Relaxed structures from a DFT study of a recoiling N atom in Si3N4; β-Si3N4 structure, off the threefold axes, bonded to 3 Si, 182-atom cell at 0 K, 27° from pointing at a bonded neighbour, on a line that passes 0.5 Å from the N atom 2.8 Å ahead

They can include metastable forms, forms that only their symmetry keeps from distorting, and reference structures, such as a clean host or a free molecule. Many lattices were held, and may come from another functional. Learned potentials proposed many of the starting structures, and made any amorphous part.

A supercell after a recoil (104 N and 78 Si atoms), relaxed in r2SCAN:
182
Lattice="11.4032 6.5836 0 11.4032 -6.5836 2.9051 7.6021 0 -11.6204" pbc="T T T"
Si 12.965 1.438 -10.872
N 11.378 2.116 -10.858
N 16.187 2.092 -10.884
Si 18.708 3.814 -10.9
N 20.339 4.445 -10.857
N 12.763 -0.292 -10.843
Si 9.976 1.094 -10.716
Si 16.542 5.357 -9.46
N 11.443 -2.345 -9.414
N 14.157 -2.275 -9.415
N 18.981 -2.244 -9.394
Si 17.382 -1.596 -9.42
Si 12.774 -1.232 -9.41
Si 20.375 -1.231 -9.417
N 17.546 0.125 -9.432
N 13.807 1.878 -9.42
N 21.348 2.156 -9.423
Si 23.146 2.539 -9.418
Si 15.382 2.592 -9.429
Si 21.175 4.098 -9.425
N 15.173 4.305 -9.435
N 17.93 4.309 -9.441
Si 9.975 1.1 -8.1
Si 16.773 -5.135 -7.966
N 15.178 -4.47 -7.966
Si 14.968 -2.756 -7.957
Si 22.571 -2.753 -7.965
N 16.544 -2.039 -7.967
N 24.152 -2.046 -7.962
N 12.75 -0.284 -7.974
N 20.453 -0.258 -7.982
N 27.988 -0.278 -7.994
Si 17.57 1.065 -7.979
Si 12.963 1.445 -7.971
N 11.378 2.124 -7.976
N 16.19 2.103 -7.973
N 18.966 2.088 -8.005
Si 18.729 3.792 -7.993
N 20.344 4.455 -7.992
N 16.598 6.305 -8.024
N 19.981 -4.464 -7.929
Si 25.238 1.036 -7.946
Si 20.55 1.454 -7.929
N 23.804 2.024 -7.942
Si 9.775 -1.593 -6.552
N 9.94 0.127 -6.612
N 17.966 4.263 -6.558
Si 16.597 5.295 -6.628
N 17.584 -4.665 -6.513
Si 19.158 -3.951 -6.503
N 11.365 -2.283 -6.544
N 14.144 -2.246 -6.521
N 18.978 -2.233 -6.521
N 21.764 -2.247 -6.514
Si 17.379 -1.58 -6.514
Si 24.986 -1.603 -6.504
Si 12.738 -1.232 -6.517
Si 20.377 -1.215 -6.511
N 17.566 0.141 -6.522
N 25.187 0.115 -6.492
N 13.806 1.881 -6.521
N 21.403 1.903 -6.506
Si 15.384 2.596 -6.512
Si 22.995 2.588 -6.492
N 15.186 4.317 -6.52
Si 13.593 5.006 -6.498
N 5.563 -0.364 -5.242
Si 16.756 -5.123 -5.05
N 12.395 -4.481 -5.052
N 15.161 -4.454 -5.077
N 19.966 -4.479 -5.075
Si 14.957 -2.736 -5.059
Si 22.575 -2.743 -5.059
N 8.936 -2.029 -5.091
N 16.545 -2.031 -5.069
N 12.735 -0.273 -5.081
N 20.403 -0.272 -5.062
Si 9.983 1.071 -5.122
Si 17.603 1.09 -5.065
Si 12.955 1.445 -5.073
N 8.581 2.086 -5.079
N 11.365 2.116 -5.088
N 16.195 2.1 -5.064
N 18.987 2.125 -5.067
Si 11.176 3.836 -5.067
Si 18.751 3.843 -5.055
N 24.161 -2.05 -5.05
Si 25.195 1.078 -5.037
Si 20.576 1.453 -5.038
N 12.765 4.524 -5.048
N 4.255 0.093 -4.457
N 17.558 -4.642 -3.601
Si 11.622 -3.999 -3.565
Si 19.153 -3.994 -3.609
N 11.369 -2.277 -3.612
N 18.982 -2.268 -3.618
N 14.155 -2.162 -3.637
N 21.766 -2.247 -3.612
Si 9.777 -1.6 -3.629
Si 17.393 -1.585 -3.618
Si 5.102 -1.181 -3.606
Si 12.725 -1.211 -3.619
Si 20.364 -1.231 -3.61
N 9.966 0.126 -3.65
N 17.59 0.137 -3.623
N 25.166 0.135 -3.603
N 6.197 1.901 -3.588
N 13.803 1.874 -3.621
N 21.422 1.897 -3.597
Si 7.779 2.582 -3.618
Si 15.386 2.595 -3.606
N 10.37 4.332 -3.612
N 15.161 4.293 -3.571
N 17.93 4.314 -3.598
Si 13.569 4.997 -3.568
N 15.156 -4.308 -2.231
Si 7.354 -2.756 -2.162
Si 14.952 -2.647 -2.18
N 8.944 -2.048 -2.168
N 16.55 -1.98 -2.164
N 12.763 -0.273 -2.154
N 20.399 -0.283 -2.16
Si 9.991 1.066 -2.186
Si 17.617 1.067 -2.16
Si 5.351 1.403 -2.156
Si 12.961 1.444 -2.174
N 8.592 2.086 -2.165
N 11.37 2.113 -2.165
N 16.198 2.068 -2.156
Si 11.17 3.829 -2.161
Si 13.956 -5.559 -2.083
Si 16.693 -5.118 -2.101
N 12.452 -4.495 -2.137
N 5.253 -0.317 -2.078
Si 20.588 1.442 -2.147
N 18.993 2.111 -2.148
N 12.76 4.502 -2.106
N 10.03 -4.689 -0.698
Si 11.632 -3.997 -0.702
N 6.558 -2.298 -0.68
N 11.388 -2.267 -0.688
N 18.989 -2.281 -0.712
N 14.169 -2.2 -0.695
Si 9.791 -1.612 -0.717
Si 17.398 -1.606 -0.709
Si 5.176 -1.258 -0.671
Si 12.757 -1.215 -0.698
Si 20.367 -1.238 -0.716
N 9.963 0.117 -0.724
N 17.611 0.113 -0.707
N 6.189 1.892 -0.699
N 13.804 1.889 -0.712
Si 7.774 2.583 -0.719
Si 15.4 2.575 -0.713
N 10.342 4.335 -0.72
N 15.185 4.289 -0.651
Si 13.594 4.98 -0.659
N 13.535 -6.446 -0.58
N 2.32 0.121 -0.578
Si 14.965 -2.775 0.738
N 8.955 -2.053 0.746
N 16.551 -2.058 0.744
N 20.395 -0.283 0.736
Si 17.655 1.034 0.745
Si 9.966 1.056 0.728
Si 20.602 1.44 0.748
Si 12.933 1.461 0.706
N 16.214 2.015 0.735
N 11.347 2.105 0.732
Si 13.742 -5.515 0.84
N 15.155 -4.499 0.76
N 12.401 -4.427 0.799
Si 7.382 -2.773 0.754
N 12.816 -0.25 0.774
N 19.004 2.102 0.765
N 10.011 -4.682 2.211
Si 11.586 -3.962 2.228
N 14.164 -2.258 2.199
N 18.978 -2.283 2.192
Si 17.384 -1.619 2.199
Si 20.344 -1.23 2.178
N 17.595 0.106 2.209

A supercell after a recoil (104 N and 78 Si atoms), relaxed in r2SCAN:
182
Lattice="11.4032 6.5836 0 11.4032 -6.5836 2.9051 7.6021 0 -11.6204" pbc="T T T"
N 12.728 -0.292 -10.853
Si 12.949 1.436 -10.861
N 11.37 2.124 -10.853
N 16.18 2.093 -10.878
Si 18.692 3.823 -10.894
N 20.318 4.466 -10.857
Si 9.969 1.098 -10.721
N 15.138 4.279 -9.456
Si 16.501 5.318 -9.458
N 11.419 -2.334 -9.408
N 14.142 -2.261 -9.416
N 18.974 -2.253 -9.419
Si 17.377 -1.588 -9.421
Si 12.753 -1.226 -9.409
Si 20.359 -1.222 -9.415
N 17.556 0.135 -9.424
N 13.796 1.858 -9.413
N 21.325 2.174 -9.425
Si 23.12 2.549 -9.416
Si 15.365 2.576 -9.426
Si 21.149 4.121 -9.417
N 17.912 4.316 -9.435
Si 9.95 1.131 -8.09
Si 16.764 -5.146 -8.001
N 15.173 -4.467 -7.971
Si 14.963 -2.75 -7.961
Si 22.555 -2.746 -7.959
N 16.535 -2.029 -7.973
N 24.134 -2.036 -7.962
N 12.744 -0.286 -7.967
N 27.958 -0.289 -7.991
N 20.431 -0.233 -7.99
Si 17.565 1.08 -7.968
Si 12.95 1.443 -7.961
N 11.372 2.131 -7.975
N 16.179 2.109 -7.97
N 18.939 2.134 -7.977
Si 18.685 3.845 -7.957
N 20.318 4.484 -7.983
N 16.493 6.239 -8.019
N 19.975 -4.461 -7.941
Si 25.228 1.046 -7.945
Si 20.523 1.484 -7.93
N 23.793 2.033 -7.945
N 17.586 -4.691 -6.561
Si 9.771 -1.573 -6.551
N 9.935 0.145 -6.607
Si 19.158 -3.939 -6.505
N 11.362 -2.269 -6.538
N 14.139 -2.266 -6.516
N 18.968 -2.219 -6.549
N 21.754 -2.233 -6.514
Si 17.369 -1.565 -6.513
Si 24.97 -1.604 -6.507
Si 12.746 -1.233 -6.51
Si 20.367 -1.195 -6.516
N 25.172 0.117 -6.491
N 17.567 0.152 -6.519
N 13.799 1.877 -6.517
N 21.385 1.953 -6.523
Si 15.376 2.598 -6.507
Si 22.987 2.603 -6.5
N 15.154 4.307 -6.504
N 17.929 4.371 -6.51
Si 13.57 4.992 -6.493
Si 16.509 5.38 -6.498
Si 16.719 -5.23 -5.17
N 12.381 -4.49 -5.054
N 15.173 -4.475 -5.061
N 19.983 -4.407 -5.071
Si 14.973 -2.752 -5.057
Si 22.567 -2.737 -5.062
N 8.938 -2.02 -5.088
N 16.536 -2.027 -5.086
N 24.154 -2.046 -5.053
N 12.774 -0.286 -5.063
N 20.461 -0.216 -5.095
Si 9.979 1.086 -5.117
Si 12.957 1.44 -5.067
Si 20.561 1.498 -5.059
N 8.6 2.11 -5.062
N 11.371 2.117 -5.086
N 16.191 2.099 -5.06
N 18.962 2.143 -5.071
Si 11.165 3.837 -5.063
Si 18.75 3.861 -5.063
N 5.114 -0.266 -5.04
Si 17.593 1.064 -5.037
Si 25.188 1.072 -5.034
N 12.75 4.534 -5.035
N 17.708 -5.11 -3.784
N 19.095 -2.16 -3.701
Si 11.585 -3.975 -3.593
Si 19.16 -3.899 -3.559
N 11.368 -2.261 -3.611
N 14.143 -2.269 -3.61
N 21.807 -2.207 -3.61
Si 17.41 -1.74 -3.579
Si 9.775 -1.581 -3.627
Si 5.125 -1.221 -3.605
Si 12.758 -1.235 -3.608
Si 20.433 -1.153 -3.636
N 9.964 0.14 -3.644
N 17.581 0.093 -3.615
N 25.148 0.133 -3.578
N 13.795 1.888 -3.616
N 21.393 1.937 -3.607
Si 7.749 2.587 -3.622
Si 15.383 2.59 -3.608
N 10.346 4.334 -3.614
N 15.162 4.3 -3.581
N 17.945 4.352 -3.608
Si 13.578 4.99 -3.581
N 6.212 1.806 -3.543
N 17.471 -3.716 -3.043
Si 16.784 -5.077 -2.163
Si 7.35 -2.744 -2.161
N 8.936 -2.032 -2.168
N 12.789 -0.282 -2.153
N 20.432 -0.247 -2.158
Si 17.604 1.048 -2.178
Si 9.982 1.088 -2.186
Si 12.957 1.442 -2.173
Si 20.567 1.473 -2.153
N 8.591 2.112 -2.163
N 11.371 2.123 -2.165
N 16.192 2.078 -2.156
N 18.969 2.128 -2.159
Si 11.156 3.84 -2.167
Si 13.793 -5.499 -2.114
N 12.382 -4.481 -2.141
N 15.155 -4.454 -2.123
Si 14.958 -2.729 -2.135
N 16.435 -1.833 -2.091
N 5.126 -0.309 -2.125
Si 5.353 1.407 -2.129
N 12.74 4.547 -2.123
N 13.744 -6.453 -0.654
N 9.999 -4.654 -0.701
Si 11.593 -3.97 -0.688
N 6.54 -2.254 -0.695
N 14.123 -2.271 -0.676
N 18.946 -2.269 -0.73
N 11.372 -2.25 -0.686
Si 9.776 -1.588 -0.717
Si 17.359 -1.558 -0.688
Si 5.126 -1.25 -0.688
Si 12.76 -1.22 -0.694
Si 20.339 -1.232 -0.732
N 9.96 0.136 -0.725
N 17.633 0.147 -0.69
N 6.195 1.866 -0.682
N 13.791 1.896 -0.713
Si 7.77 2.586 -0.716
Si 15.387 2.574 -0.715
N 10.332 4.341 -0.721
N 15.156 4.285 -0.656
Si 13.573 4.992 -0.662
N 2.326 0.128 -0.599
Si 7.365 -2.741 0.748
N 8.938 -2.024 0.743
N 20.376 -0.277 0.727
Si 9.961 1.065 0.734
Si 20.577 1.448 0.735
Si 12.922 1.468 0.705
N 16.196 2.029 0.74
N 11.339 2.115 0.737
Si 13.784 -5.514 0.816
N 12.392 -4.479 0.771
N 15.17 -4.479 0.794
Si 14.954 -2.765 0.761
N 16.527 -2.03 0.764
N 12.82 -0.246 0.77
Si 17.646 1.062 0.751
N 18.99 2.134 0.764
N 10.004 -4.688 2.186
Si 11.586 -3.976 2.213
N 14.141 -2.255 2.212
N 18.959 -2.281 2.187
Si 17.372 -1.603 2.207
Si 20.327 -1.228 2.171
N 17.59 0.121 2.212
